Relaxed surfaces of Bi3O4Cl (I23)

Miller indices refer to the conventional cell with roughly a = 10.6 Å. A slab's termination, or an adsorbate's site, needn't be the most stable one. Unless it was free, the lattice is the bulk crystal's, which may come from another functional.

A (110) slab (24 Bi, 8 Cl and 32 O atoms), relaxed in r2SCAN:
64
Lattice="9.2449 0 0 -3.0816 8.7161 0 0 0 29.5568" pbc="T T F"
Cl -1.052 4.518 7.194
O 1.556 8.547 7.469
Bi 3.569 8.495 8.145
O 6.937 1.797 8.556
Cl 3.413 5.167 8.604
Bi 0.617 7.244 8.77
Bi -0.134 2.07 8.884
Bi 6.638 4.482 9.348
O -1.946 6.446 9.427
O 2.585 0.059 9.688
O 2.405 8.067 9.933
O 8.659 0.308 10.017
Bi 3.667 1.824 10.211
O -0.813 3.585 10.215
O 1.711 2.601 10.361
Bi 1.743 4.649 11.041
Bi -2.347 7.765 11.031
O 4.878 6.894 11.621
O 6.52 4.675 11.844
Bi 3.311 8.361 11.915
O 3.502 3.889 11.959
O 4.03 0.947 12.117
Bi 7.968 3.183 12.588
O 2.272 6.693 12.643
O 0.392 4.477 12.78
Bi 4.873 5.229 13.025
Cl 0.727 1.166 13.102
Bi 0.325 6.895 13.616
Bi 3.431 1.934 13.883
O 5.383 2.893 14.131
O 3.835 0.008 14.761
O -1.271 3.619 14.796
Cl 6.851 6.641 14.778
Cl 3.977 8.673 14.779
O 0.933 6.039 15.426
Bi 0.68 3.879 15.673
Bi 6.393 2.604 15.94
Cl 0.857 1.074 16.455
Bi 3.306 6.337 16.532
O 4.09 1.862 16.777
O 5.553 4.373 16.913
Bi 0.345 8.573 16.968
O -0.45 4.116 17.44
O 2.499 4.598 17.598
Bi 6.779 5.908 17.642
O 2.235 7.705 17.713
O 4.874 6.897 17.936
Bi 8.103 0.376 18.525
Bi 3.802 3.193 18.516
O 1.882 2.48 19.195
O 3.651 0.428 19.342
Bi 0.497 4.066 19.346
O -2.596 8.267 19.54
O 6.804 4.956 19.624
O -0.806 2.456 19.868
O 6.726 0.314 20.13
Bi 2.013 7.752 20.208
Bi 1.997 0.564 20.673
Bi 6.624 2.997 20.786
Cl 3.734 4.94 20.952
O -0.618 7.139 21.001
Bi 6.82 6.197 21.411
O 7.54 4.316 22.088
Cl 4.611 0.514 22.362

A (310) slab (48 Bi, 16 Cl and 64 O atoms), relaxed in r2SCAN with the first 62 atoms held:
128
Lattice="10.675 0 0 -5.3375 16.8787 0 0 0 29.2173" pbc="T T F"
O 7.542 6.164 11.527
O -2.994 16.609 11.565
O 5.204 11.891 11.662
O 2.994 16.525 11.818
Bi 1.79 1.741 11.86
Cl 4.08 4.967 12.125
O 0.133 6.057 12.285
Bi 5.827 7.338 12.253
O 3.887 9.054 12.344
O -2.204 11.521 12.333
O 6.788 9.307 12.428
Bi -0.489 12.897 12.457
Bi 8.886 1.431 12.788
Bi 1.886 8.541 12.756
Bi 3.451 14.161 12.776
Bi 8.886 5.32 13.053
Bi -1.886 9.469 13.066
Bi -3.451 15.089 13.085
Bi 4.848 10.734 13.385
O 1.451 14.323 13.414
O 3.133 12.109 13.509
O -1.451 14.576 13.498
O 0.133 0.694 13.556
Bi 0.489 16.292 13.588
Cl 4.08 1.785 13.716
Bi 1.79 5.011 13.981
O 8.332 7.105 14.023
O -0.133 11.739 14.179
O 7.542 0.588 14.315
O 2.343 7.021 14.276
Cl 6.595 4.171 14.512
Cl 6.595 12.708 14.706
O 2.343 9.858 14.941
O -3.133 16.291 14.903
O -0.133 5.14 15.038
O -2.343 9.774 15.194
Bi 1.79 11.868 15.236
Cl 4.08 15.094 15.501
Bi 0.489 0.587 15.629
O 9.224 2.302 15.719
O 3.133 4.77 15.709
O 0.133 16.185 15.661
O 1.451 2.555 15.804
Bi 4.848 6.145 15.832
Bi 7.224 1.79 16.132
Bi -1.886 7.409 16.152
Bi -1.79 11.559 16.164
Bi 3.451 2.718 16.441
Bi -1.79 15.447 16.429
Bi 1.886 8.338 16.461
Bi -0.489 3.982 16.761
O 6.788 7.572 16.789
O 8.471 5.357 16.884
O 3.887 7.825 16.874
O 0.133 10.821 16.932
Bi 5.827 9.541 16.964
Cl 4.08 11.912 17.092
O 2.994 0.354 17.399
Bi 1.79 15.138 17.357
O 5.204 4.987 17.555
O 7.681 0.269 17.652
O -3.133 10.715 17.691
Cl 0.05 0.353 7.449
Bi 7.275 1.688 7.542
O 8.034 3.579 7.955
Cl -2.079 13.198 8.012
O 2.634 13.422 8.083
O 5.419 1.837 8.425
O 3.035 6.125 8.684
Bi -0.502 2.766 9.075
O 1.723 16.053 9.085
Bi 1.048 14.082 9.224
O 8.449 1.383 9.307
O -1.091 15.852 9.281
Bi -3.087 15.199 9.391
Bi 3.536 7.956 9.453
Bi 3.833 12.32 9.461
O 5.629 13.372 9.456
Bi 3.501 4.2 9.631
Bi 7.464 5.126 9.567
Bi 3.728 16.264 9.761
Bi 4.956 0.742 10.143
Cl -1.347 8.344 10.127
O 3.153 1.934 10.152
O 1.506 4.139 10.191
O -1.296 4.536 10.193
Bi 0.464 6.15 10.204
O 5.349 7.326 10.228
Bi -3.611 11.933 10.542
O 2.795 13.809 10.704
O -0.121 1.552 10.828
Cl 1.283 10.901 10.774
O 2.226 7.345 11.001
O -2.793 13.85 11.05
Cl 6.62 3.23 11.089
Cl -4.055 13.649 18.128
O 7.882 3.028 18.168
O 2.226 9.533 18.216
Cl 1.283 5.978 18.444
O -0.121 15.327 18.389
O 2.795 3.07 18.513
Bi 7.064 4.946 18.675
O 5.349 9.552 18.99
Bi 0.464 10.728 19.013
O -1.296 12.342 19.024
O 1.506 12.74 19.026
Cl -1.347 8.535 19.091
O 3.153 14.945 19.065
Bi 4.956 16.136 19.074
Bi 3.728 0.615 19.456
Bi 3.501 12.679 19.587
Bi -3.211 11.752 19.651
Bi 7.588 1.68 19.827
O 5.629 3.507 19.761
Bi 3.833 4.558 19.756
Bi 3.536 8.923 19.764
O 9.584 1.027 19.937
O -2.226 15.496 19.91
Bi 1.048 2.797 19.993
O 1.723 0.825 20.132
Bi -0.502 14.113 20.143
O 3.035 10.754 20.533
O 5.419 15.042 20.792
O 2.634 3.456 21.135
Cl 8.596 3.681 21.205
O -2.641 13.3 21.262
Bi -3.4 15.191 21.676
Cl 0.05 16.526 21.769

A (111) slab (48 Bi, 16 Cl and 64 O atoms), relaxed in r2SCAN with the first 50 atoms held:
128
Lattice="15.0968 0 0 7.5484 13.0742 0 0 0 25.9456" pbc="T T F"
O 15.728 2.918 10.77
O 9.76 11.069 10.77
O 19.803 12.162 10.77
O 12.885 4.375 10.992
O 19.962 8.972 10.992
O 12.443 12.802 10.992
Bi 13.922 2.618 11.811
Bi 20.965 10.748 11.811
Bi 10.403 12.783 11.811
Bi 8.723 2.539 11.923
Bi 5.386 4.25 11.923
Bi 8.536 6.285 11.923
O 9.572 0.092 12.023
O 2.843 4.739 12.023
O 10.231 8.243 12.023
O 7.548 4.358 12.32
Bi 12.242 5.927 12.261
Cl 15.097 6.662 12.31
Bi 18.939 7.638 12.261
Cl 13.318 9.743 12.31
Cl 16.875 9.743 12.31
Bi 14.109 12.583 12.261
Cl 0 0 12.487
O 6.917 1.658 12.552
O 10.203 5.162 12.552
O 5.525 6.255 12.552
Bi 11.254 0.279 13.424
Bi 2.163 3.188 13.424
O 15.097 3.599 13.393
Bi 9.228 9.607 13.424
O 10.666 11.275 13.393
O 19.528 11.275 13.393
O 9.76 2.353 13.852
O 4.706 3.446 13.852
O 8.179 7.276 13.852
O 4.866 0.256 14.074
O 12.443 4.086 14.074
O 5.337 8.733 14.074
Bi 5.869 2.032 14.892
Bi 10.403 4.067 14.892
Bi 6.373 6.976 14.892
Bi 16.272 6.897 15.004
Bi 12.934 8.608 15.004
Bi 16.085 10.643 15.004
O 17.12 4.45 15.104
O 10.391 9.097 15.104
O 17.779 12.601 15.104
Bi 14.109 3.867 15.343
Bi 19.79 10.285 15.343
Bi 11.391 11.996 15.343
O 11.157 2.122 7.241
O 3.807 2.351 7.241
O 7.681 8.601 7.241
Bi 9.454 0.834 7.294
Bi 3.544 4.47 7.294
Bi 9.647 7.77 7.294
O 5.503 0.028 7.868
O 12.321 4.752 7.868
O 4.821 8.295 7.868
O 17.373 6.275 7.99
O 11.845 7.965 7.99
O 16.072 11.908 7.99
Bi 13.168 6.498 8.631
Bi 17.983 8.155 8.631
Bi 14.14 11.496 8.631
Cl 7.945 2.397 8.681
Cl 5.652 4.995 8.681
Cl 9.048 5.682 8.681
Bi 16.193 1.926 8.916
Bi 8.668 11.162 8.916
Bi 20.429 13.06 8.916
Bi 4.696 1.562 8.958
Bi 11.396 3.286 8.958
Bi 6.553 8.227 8.958
O 10.472 0.395 9.105
O 2.654 3.808 9.105
O 9.519 8.872 9.105
O 0 0 9.246
Cl 15.097 8.716 9.352
O 2.704 0.762 9.575
O 13.085 1.961 9.575
O 6.856 10.352 9.575
Bi 16.763 5.315 10.255
Bi 11.318 8.974 10.255
Bi 17.21 11.86 10.255
O 11.906 6.845 10.362
O 18.313 6.888 10.362
O 15.072 12.415 10.362
O 15.097 8.716 15.489
O 14.489 5.972 15.713
O 17.777 9.562 15.713
O 13.024 10.614 15.713
Cl 13.233 0.528 15.761
Cl 1.389 1.35 15.761
Cl 8.023 11.197 15.761
Cl 7.548 4.358 16.32
O 4.387 2.492 16.363
O 10.745 2.553 16.363
O 7.513 8.029 16.363
Bi 9.339 0.78 16.633
Bi 3.554 4.597 16.633
Bi 9.752 7.698 16.633
O 17.361 6.69 16.881
O 12.21 7.768 16.881
O 15.719 11.69 16.881
O 12.489 4.55 17.113
O 20.008 8.541 17.113
O 12.792 13.057 17.113
Bi 13.352 6.375 17.931
Bi 17.996 8.376 17.931
Bi 13.942 11.397 17.931
O 10.702 0.661 18.163
Bi 16.155 1.922 18.249
O 2.77 3.475 18.163
O 9.173 8.938 18.163
Bi 8.684 11.197 18.249
Bi 20.451 13.03 18.249
Bi 4.525 1.651 18.327
Bi 11.405 3.094 18.327
Bi 6.715 8.33 18.327
O 0 0 18.537
O 2.693 0.68 18.606
O 13.161 1.992 18.606
O 6.791 10.401 18.606
Cl 15.097 8.716 18.905
Cl 7.271 0.172 19.56
Cl 11.312 6.21 19.56
Cl 4.062 6.691 19.56

A (100) slab (24 Bi, 8 Cl and 32 O atoms), relaxed in r2SCAN with the first 24 atoms held:
64
Lattice="10.675 0 0 0 10.675 0 0 0 24.8686" pbc="T T F"
Bi 7.127 0.489 10.548
Bi 3.548 10.186 10.548
Bi 4.848 3.451 10.645
Bi 5.827 7.224 10.645
O 2.343 5.204 10.984
O 8.332 5.471 10.984
Cl 1.258 1.258 11.177
Cl 9.417 9.417 11.177
Bi 8.789 3.548 11.945
Bi 1.886 7.127 11.945
O 6.788 2.994 12.301
O 3.887 7.681 12.301
O 3.887 2.994 12.568
O 6.788 7.681 12.568
Bi 1.886 3.548 12.924
Bi 8.789 7.127 12.924
Cl 9.417 1.258 13.692
Cl 1.258 9.417 13.692
O 8.332 5.204 13.885
O 2.343 5.471 13.885
Bi 5.827 3.451 14.224
Bi 4.848 7.224 14.224
Bi 3.548 0.489 14.321
Bi 7.127 10.186 14.321
O 1.277 2.351 7.521
O 9.398 8.324 7.521
Bi 3.25 1.814 7.683
Bi 7.425 8.861 7.683
Cl 6.682 4.051 8.29
Cl 3.993 6.624 8.29
O 2.889 0.015 8.64
O 7.786 10.66 8.64
Bi 10.407 1.887 9.016
Bi 1.806 4.953 8.976
Bi 8.869 5.723 8.976
Bi 0.268 8.788 9.016
O 3.156 3.183 9.306
O 7.519 7.492 9.306
O 10.532 3.893 9.541
O 0.143 6.782 9.541
O 5.217 1.46 10.083
O 5.458 9.216 10.083
O 8.525 2.151 10.318
O 2.15 8.524 10.318
O 2.15 2.151 14.551
O 8.525 8.524 14.551
O 5.458 1.46 14.786
O 5.217 9.216 14.786
O 0.143 3.893 15.327
O 10.532 6.782 15.327
O 7.519 3.183 15.563
O 3.156 7.492 15.563
Bi 0.268 1.887 15.852
Bi 8.869 4.953 15.893
Bi 1.806 5.723 15.893
Bi 10.407 8.788 15.852
O 7.786 0.015 16.228
O 2.889 10.66 16.228
Cl 3.993 4.051 16.578
Cl 6.682 6.624 16.578
Bi 7.425 1.814 17.185
Bi 3.25 8.861 17.185
O 9.398 2.351 17.347
O 1.277 8.324 17.347

A (211) slab (36 Bi, 12 Cl and 48 O atoms), relaxed in r2SCAN with the first 39 atoms held:
96
Lattice="9.2449 0 0 0 15.0968 0 0 0 28.1808" pbc="T T F"
Bi 0.677 4.694 11.5
O 4.05 6.917 11.588
O 0.968 13.074 11.827
Bi 0.338 0.988 11.857
Bi 6.39 5.869 11.962
Cl 0.726 7.548 12.235
O 5.349 9.76 12.283
O 7.972 4.431 12.489
Bi 3.42 8.723 12.469
O 7.972 10.666 12.489
Bi 3.308 13.922 12.548
O 2.267 0.631 12.848
Bi 4.921 2.163 13.119
Bi 0.677 11.391 13.211
O 5.349 4.706 13.376
O 4.891 0 13.53
O 0.438 2.683 13.815
Bi 6.84 14.109 13.797
Bi 6.39 10.403 13.997
O 5.571 12.443 14.016
Bi 3.42 5.386 14.18
O 3.818 7.548 14.288
Cl 7.066 7.548 14.288
O 2.489 12.885 14.305
O 6.602 2.023 14.381
O 8.653 12.414 14.544
Bi 8.003 3.706 14.567
O 3.52 2.843 14.669
O 4.05 10.203 15.092
Bi 1.84 1.68 15.179
Cl 0.726 5.77 15.315
Cl 0.726 9.327 15.315
Bi 3.758 12.242 15.858
O 7.131 14.466 15.946
O 4.05 5.525 16.185
Bi 3.42 8.536 16.216
Bi 0.227 13.417 16.32
Cl 3.808 0 16.593
O 8.431 2.212 16.641
Bi 3.07 13.093 7.47
O 1.021 14.142 7.454
O 1.937 2.151 7.883
O 4.625 3.453 8.033
O 4.405 11.516 7.993
Bi 0.33 0.848 8.072
Bi 0.216 6.505 8.341
Bi 6.494 3.847 8.739
O 8.563 8.257 8.717
Bi 1.835 9.785 8.868
O 1.93 7.444 9.127
O 2.063 12.129 9.068
Cl 4.107 14.757 9.105
Bi 3.159 2.721 9.426
Bi 3.784 6.428 9.521
O 6.716 10.463 9.484
O 2.482 4.79 9.725
O 8.661 5.364 9.942
Bi 0.19 12.846 9.856
Bi 4.915 11.292 10.012
O 0.741 15.089 9.985
O 3.503 9.535 10.116
Cl 6.793 1.778 10.158
O 5.526 4.779 10.307
O 0.437 10.391 10.347
Bi 7.874 9.218 10.67
O 0.913 2.66 10.771
Cl 6.766 13.694 10.951
O 1.786 3.148 16.688
Bi 6.541 1.178 16.885
Bi 6.403 6.337 16.891
O 1.808 12.019 16.87
O 5.302 8.116 17.338
Bi 8.081 9.636 17.373
Bi 3.658 3.952 17.646
O 8.412 12.226 17.688
O 7.99 7.514 17.761
Bi 0.759 6.456 17.945
O 3.487 10.121 18.054
O 8.623 4.918 18.303
Bi 0.243 2.937 18.367
O 5.622 5.098 18.499
O 0.564 9.522 18.528
O 6.917 14.993 18.574
O 2.231 5.009 18.663
Bi 6.544 12.664 18.705
O 6.685 10.342 18.943
Bi 1.821 11.142 18.851
O 7.493 2.53 19.366
Bi 5.05 9.157 19.464
Cl 0.831 15.029 19.466
Bi 6.712 4.383 20.121
Bi 7.705 0.213 20.45
O 7.421 13.219 20.471
Cl 4.602 3.016 20.721
Cl 6.711 7.373 20.827
Cl 4.315 11.442 20.791

A (211) slab (60 Bi, 20 Cl and 80 O atoms), relaxed in r2SCAN with the first 39 atoms held:
160
Lattice="9.2449 0 0 0 15.0968 0 0 0 36.8969" pbc="T T F"
Bi 3.758 12.242 15.858
O 7.131 14.466 15.946
O 4.05 5.525 16.185
Bi 3.42 8.536 16.216
Bi 0.227 13.417 16.32
Cl 3.808 0 16.593
O 8.431 2.212 16.641
Bi 6.502 1.175 16.827
O 1.809 3.117 16.847
O 1.809 11.98 16.847
Bi 6.39 6.373 16.907
O 5.349 8.179 17.206
Bi 8.003 9.711 17.477
Bi 3.758 3.843 17.569
O 8.431 12.254 17.734
O 7.972 7.548 17.888
Bi 0.677 6.561 18.155
O 3.52 10.231 18.173
Bi 0.227 2.855 18.355
O 8.653 4.894 18.375
Bi 6.502 12.934 18.539
Cl 0.903 0 18.647
O 6.899 0 18.647
O 5.571 5.337 18.663
O 0.438 9.572 18.739
O 2.489 4.866 18.902
Bi 1.84 11.254 18.925
O 6.602 10.391 19.027
O 7.131 2.654 19.45
Bi 4.921 9.228 19.537
Cl 3.808 1.779 19.673
Cl 3.808 13.318 19.673
Bi 6.84 4.694 20.216
O 0.968 6.917 20.304
O 7.131 13.074 20.543
Bi 6.502 0.988 20.574
Bi 3.308 5.869 20.678
Cl 6.889 7.548 20.951
O 2.267 9.76 20.999
Bi 2.969 13.066 7.419
O 0.952 14.18 7.527
O 1.926 2.184 7.934
O 4.349 11.512 7.933
Bi 0.298 0.909 8.136
O 4.615 3.546 8.155
Bi 0.264 6.492 8.395
O 8.656 8.29 8.748
Bi 6.513 3.883 8.84
Bi 1.776 9.772 8.896
Cl 4.134 14.753 8.915
O 2 7.429 9.108
O 2.027 12.146 9.077
O 6.669 10.436 9.411
Bi 3.157 2.7 9.488
Bi 3.842 6.355 9.537
O 2.495 4.761 9.826
Bi 0.158 12.913 9.849
Bi 4.895 11.335 9.933
O 0.682 0.035 10.044
O 8.717 5.383 10.011
Cl 6.735 1.752 10.165
O 3.461 9.597 10.154
O 5.604 4.841 10.42
O 0.395 10.411 10.379
Bi 7.839 9.232 10.629
O 0.881 2.677 10.815
Cl 6.716 13.704 10.945
Bi 0.728 4.694 11.575
O 4.06 6.923 11.558
Bi 0.247 1.04 11.929
O 0.886 13.083 11.851
Bi 6.504 5.91 12.108
Cl 0.705 7.561 12.163
O 5.337 9.714 12.294
Bi 3.415 8.791 12.401
O 7.884 10.787 12.446
O 7.966 4.354 12.508
Bi 3.219 13.914 12.534
O 2.165 0.637 12.798
Bi 4.936 2.187 13.138
Bi 0.568 11.357 13.156
O 4.828 0.033 13.477
O 5.412 4.763 13.492
Bi 6.802 14.071 13.798
O 0.457 2.688 13.868
Bi 6.376 10.403 13.959
O 5.506 12.438 14.008
Bi 3.452 5.456 14.172
O 6.648 1.999 14.331
O 3.857 7.562 14.285
O 2.517 12.943 14.281
Cl 7.153 7.562 14.375
O 3.558 2.786 14.645
Bi 8.019 3.699 14.624
O 8.631 12.43 14.56
O 4.02 10.216 15.107
Bi 1.855 1.661 15.201
Cl 0.742 5.757 15.303
Cl 0.729 9.322 15.336
Bi 0.345 8.708 21.208
O 4.891 10.68 21.229
O 4.901 4.446 21.282
Bi 0.237 13.929 21.251
O 8.458 0.645 21.464
Bi 1.856 2.185 21.83
Bi 6.833 11.439 21.952
O 2.191 4.734 22.071
O 1.754 0.028 22.353
O 6.671 2.629 22.497
Bi 3.722 14.151 22.515
Bi 3.281 10.434 22.716
O 2.464 12.461 22.708
Bi 0.323 5.383 22.936
O 0.758 7.518 23.007
Cl 4.009 7.556 23.032
O 8.626 12.95 23.03
O 3.566 2.061 23.062
Bi 5.009 3.586 23.328
O 5.579 12.492 23.312
O 0.499 2.785 23.381
Bi 8.076 1.593 23.859
Cl 6.964 9.383 23.879
O 0.974 10.235 23.896
Bi 0.62 12.305 24.579
O 4.006 14.415 24.63
Cl 6.993 6.153 24.723
O 1.01 5.417 24.901
Bi 0.264 8.552 24.988
Bi 6.092 13.379 25.192
O 5.428 1.927 25.317
O 7.844 3.134 25.307
Bi 3.28 6.218 25.571
O 7.947 11.98 25.651
Bi 3.465 1.097 25.76
Cl 0.453 0.007 25.904
Bi 5.005 9.444 26.042
O 2.161 7.966 26.071
Bi 0.514 3.838 26.326
O 5.106 11.983 26.381
O 4.833 7.362 26.576
O 0.447 9.966 26.869
Bi 6.466 2.678 27.043
O 2.547 4.894 27.149
O 6.777 9.381 27.137
O 3.884 14.696 27.228
O 5.481 4.619 27.28
Bi 6.749 6.318 27.306
O 8.39 4.878 27.438
Bi 3.289 12.372 27.518
Bi 7.998 11.021 27.56
O 3.613 10.101 27.66
O 4.368 2.207 27.864
Bi 1.997 8.89 28.192
Cl 6.907 14.848 28.489
Bi 3.629 4.084 28.724
Cl 1.491 2.553 29.137
O 4.202 12.993 29.239
Bi 4.465 15.085 29.179
Cl 3.748 7.001 29.537
Cl 1.297 11.136 29.611
